Relaxed surfaces of ScTi2Ru3 (P4/mmm)

Miller indices refer to the conventional cell with roughly a = 3.1 Å, c = 9.3 Å. A slab's termination, or an adsorbate's site, needn't be the most stable one. Unless it was free, the lattice is the bulk crystal's, which may come from another functional.

A (001) slab (12 Ru, 4 Sc and 8 Ti atoms), relaxed in PBEsol:
24
Lattice="4.3484 0 0 0 4.3484 0 0 0 33.5578" pbc="T T F"
Sc 0 0 7.67
Ru 2.174 0 9.174
Ru 0 2.174 9.174
Ti 2.174 2.174 10.5
Ti 0 0 10.644
Ru 2.174 0 12.133
Ru 0 2.174 12.133
Ti 2.174 2.174 13.629
Ti 0 0 13.687
Ru 2.174 0 15.106
Ru 0 2.174 15.106
Sc 0 0 16.8
Sc 2.174 2.174 16.758
Ru 2.174 0 18.452
Ru 0 2.174 18.452
Ti 0 0 19.929
Ti 2.174 2.174 19.871
Ru 2.174 0 21.425
Ru 0 2.174 21.425
Ti 2.174 2.174 22.914
Ti 0 0 23.057
Ru 2.174 0 24.384
Ru 0 2.174 24.384
Sc 2.174 2.174 25.888

A (001) slab (6 Ru, 2 Sc and 4 Ti atoms), relaxed in PBEsol with the first 6 atoms held:
12
Lattice="3.0748 0 0 0 3.0748 0 0 0 31.8769" pbc="T T F"
Ru 1.537 1.537 12.114
Ti 0 0 13.653
Ru 1.537 1.537 15.098
Sc 0 0 16.779
Ru 1.537 1.537 18.46
Ti 0 0 19.905
Sc 0 0 7.539
Ru 1.537 1.537 9.078
Ti 0 0 10.609
Ru 1.537 1.537 21.411
Ti 0 0 22.998
Ru 1.537 1.537 24.273

A (110) slab (15 Ru, 5 Sc and 10 Ti atoms), relaxed in PBEsol:
30
Lattice="4.3484 0 0 0 9.3289 0 0 0 23.5968" pbc="T T F"
Sc 0 0 7.258
Ru 2.174 1.721 7.536
Ru 2.174 7.608 7.536
Ti 0 3.146 7.568
Ru 2.174 4.664 7.645
Ti 0 6.183 7.568
Sc 2.174 0 9.558
Ru 0 1.649 9.605
Ti 2.174 3.107 9.641
Ti 2.174 6.222 9.641
Ru 0 7.68 9.605
Ru 0 4.664 9.656
Sc 0 0 11.798
Ru 2.174 1.654 11.798
Ti 0 3.113 11.798
Ru 2.174 4.664 11.798
Ti 0 6.216 11.798
Ru 2.174 7.675 11.798
Ru 0 4.664 13.941
Sc 2.174 0 14.039
Ru 0 1.649 13.992
Ti 2.174 3.107 13.955
Ti 2.174 6.222 13.955
Ru 0 7.68 13.992
Ti 0 3.146 16.029
Ru 2.174 4.664 15.952
Ti 0 6.183 16.029
Ru 2.174 1.721 16.061
Ru 2.174 7.608 16.061
Sc 0 0 16.339

A (103) slab (15 Ru, 5 Sc and 10 Ti atoms), relaxed in PBEsol:
30
Lattice="3.0748 0 0 0 13.1193 0 0 0 23.8229" pbc="T T F"
Ru 1.537 4.264 7.54
Sc 0 6.669 7.454
Ti 0 2.261 7.607
Ti 0 11.039 7.643
Ru 1.537 0.01 7.723
Ru 1.537 8.985 7.704
Ti 0 0.083 9.737
Ru 1.537 2.218 9.666
Sc 0 4.499 9.703
Ru 1.537 6.752 9.74
Ti 0 8.85 9.72
Ru 1.537 11.018 9.777
Ru 1.537 0.024 11.857
Sc 0 2.31 11.911
Ti 0 6.701 11.891
Ru 1.537 8.869 11.911
Ti 0 11.037 11.932
Ru 1.537 4.596 11.966
Ru 1.537 6.721 14.046
Sc 0 0.12 14.12
Ti 0 4.537 14.086
Ti 0 8.889 14.103
Ru 1.537 10.987 14.083
Ru 1.537 2.402 14.157
Ru 1.537 4.61 16.1
Ru 1.537 8.753 16.119
Ti 0 2.359 16.216
Ti 0 6.7 16.18
Ru 1.537 0.356 16.283
Sc 0 11.07 16.369

A (101) slab (15 Ru, 5 Sc and 10 Ti atoms), relaxed in PBEsol:
30
Lattice="3.0748 0 0 0 9.8225 0 0 0 28.5381" pbc="T T F"
Ru 1.537 1.365 7.716
Ti 0 5.713 7.655
Sc 0 9.003 8.257
Ru 1.537 4.038 8.509
Ru 1.537 6.857 9.275
Ti 0 2.016 9.458
Ru 1.537 0.137 10.364
Ti 0 4.935 10.448
Sc 0 7.924 11.281
Ru 1.537 2.988 11.413
Ti 0 1.029 12.326
Ru 1.537 5.846 12.287
Ti 0 3.969 13.325
Ru 1.537 9.004 13.305
Ru 1.537 2.024 14.269
Sc 0 6.935 14.269
Ti 0 0.078 15.213
Ru 1.537 4.866 15.233
Ti 0 3.019 16.212
Ru 1.537 8.024 16.251
Ru 1.537 1.06 17.125
Sc 0 5.946 17.257
Ti 0 8.936 18.09
Ru 1.537 3.911 18.174
Ti 0 2.031 19.08
Ru 1.537 7.014 19.263
Ru 1.537 0.009 20.029
Sc 0 4.867 20.281
Ru 1.537 2.683 20.822
Ti 0 8.157 20.883

A (213) slab (27 Ru, 9 Sc and 18 Ti atoms), relaxed in PBEsol:
54
Lattice="6.8754 0 0 -1.3751 10.2003 0 0 0 25.0628" pbc="T T F"
Sc 2.821 2.097 7.439
Ru 4.84 4.212 7.612
Ru 0.697 0.273 7.735
Ti -0.066 5.665 7.665
Ti 4.075 8.949 7.692
Ru 2.094 7.382 7.783
Sc -0.036 2.723 8.584
Ru 2.01 4.537 8.656
Ru 4.781 0.9 8.773
Ti 4.084 6.164 8.752
Ru -0.744 7.824 8.805
Ti 1.326 9.518 8.8
Ru 2.076 1.548 10.007
Sc 4.136 3.331 9.975
Ru -0.665 5.118 9.988
Ti -1.353 10.142 10.038
Ti 1.397 6.746 10.051
Ru 3.456 8.455 10.072
Sc 1.38 3.881 11.226
Ru 3.443 5.702 11.242
Ti 4.135 0.487 11.266
Ru 6.202 2.091 11.278
Ti 5.497 7.303 11.285
Ru 0.698 9.001 11.289
Ti 1.377 1.048 12.5
Sc 5.5 4.449 12.531
Ru 0.685 6.256 12.51
Ru 4.813 9.549 12.531
Ru 3.44 2.642 12.553
Ti 2.748 7.85 12.563
Ti 5.504 1.595 13.777
Ru 0.682 3.196 13.821
Sc 2.746 5.016 13.837
Ru 4.799 6.807 13.784
Ti -0.01 8.411 13.796
Ru 2.052 10.097 13.774
Ru 0.669 0.443 14.99
Ti 2.729 2.152 15.011
Ti 4.103 8.956 15.025
Ru 4.791 3.78 15.075
Sc -0.01 5.566 15.088
Ru 2.049 7.35 15.056
Ru 4.87 1.074 16.258
Ti 0.041 2.734 16.31
Ru -0.656 7.998 16.29
Ti 1.424 9.58 16.263
Ru 2.116 4.361 16.407
Sc 4.161 6.174 16.479
Ru 2.032 1.516 17.28
Ru 3.428 8.625 17.328
Ti 4.191 3.232 17.397
Ti -1.325 10.149 17.371
Ru 6.161 4.686 17.45
Sc 1.305 6.801 17.623

A (111) slab (30 Ru, 10 Sc and 20 Ti atoms), relaxed in PBEsol:
60
Lattice="8.6968 0 0 2.1742 9.5789 0 0 0 25.4872" pbc="T T F"
Ru 8.7 4.008 7.823
Ti 2.152 5.493 8.007
Ti 6.551 5.49 8.007
Ru 4.347 6.863 8.239
Ru 8.698 6.898 8.229
Sc 2.156 8.648 8.324
Sc 6.542 8.646 8.332
Ru 6.51 0.725 8.957
Ru 2.186 0.753 8.962
Ti 4.356 2.148 9.266
Ti 8.689 2.08 9.322
Ru 2.203 3.583 9.635
Ru 6.495 3.575 9.638
Ti 4.352 5.069 9.922
Ti 8.696 5.053 9.994
Ru 2.165 6.499 10.246
Ru 6.534 6.498 10.244
Sc 4.351 8.118 10.542
Sc 8.694 8.119 10.563
Ru 4.352 0.138 10.949
Ru 8.692 0.112 10.968
Ti 2.181 1.531 11.306
Ti 6.514 1.53 11.316
Ru 8.693 3.038 11.719
Ru 4.352 3.054 11.682
Ti 2.182 4.562 12.061
Ti 6.515 4.556 12.069
Ru 4.352 5.977 12.364
Ru 8.694 5.983 12.403
Sc 2.174 7.605 12.744
Sc 6.523 7.605 12.744
Ru 4.351 9.227 13.084
Ru 8.693 9.233 13.123
Ti 4.356 1.075 13.418
Ti 8.689 1.069 13.426
Ru 2.178 2.593 13.768
Ru 6.519 2.577 13.805
Ti 4.357 4.101 14.171
Ti 8.69 4.1 14.182
Ru 2.179 5.519 14.519
Ru 6.519 5.493 14.538
Sc 4.351 7.091 14.924
Sc 8.694 7.091 14.946
Ru 2.184 8.711 15.242
Ru 6.511 8.712 15.244
Ti 2.175 0.578 15.493
Ti 6.519 0.562 15.565
Ru 4.376 2.055 15.85
Ru 8.668 2.048 15.852
Ti 6.515 3.483 16.221
Ti 2.182 3.551 16.165
Ru 4.361 4.906 16.53
Ru 8.685 4.878 16.525
Sc 2.192 6.562 17.163
Sc 6.504 6.563 17.156
Ru 8.698 8.347 17.248
Ru 4.347 8.312 17.258
Ti 4.32 0.141 17.48
Ti 8.718 0.138 17.48
Ru 2.171 1.623 17.665
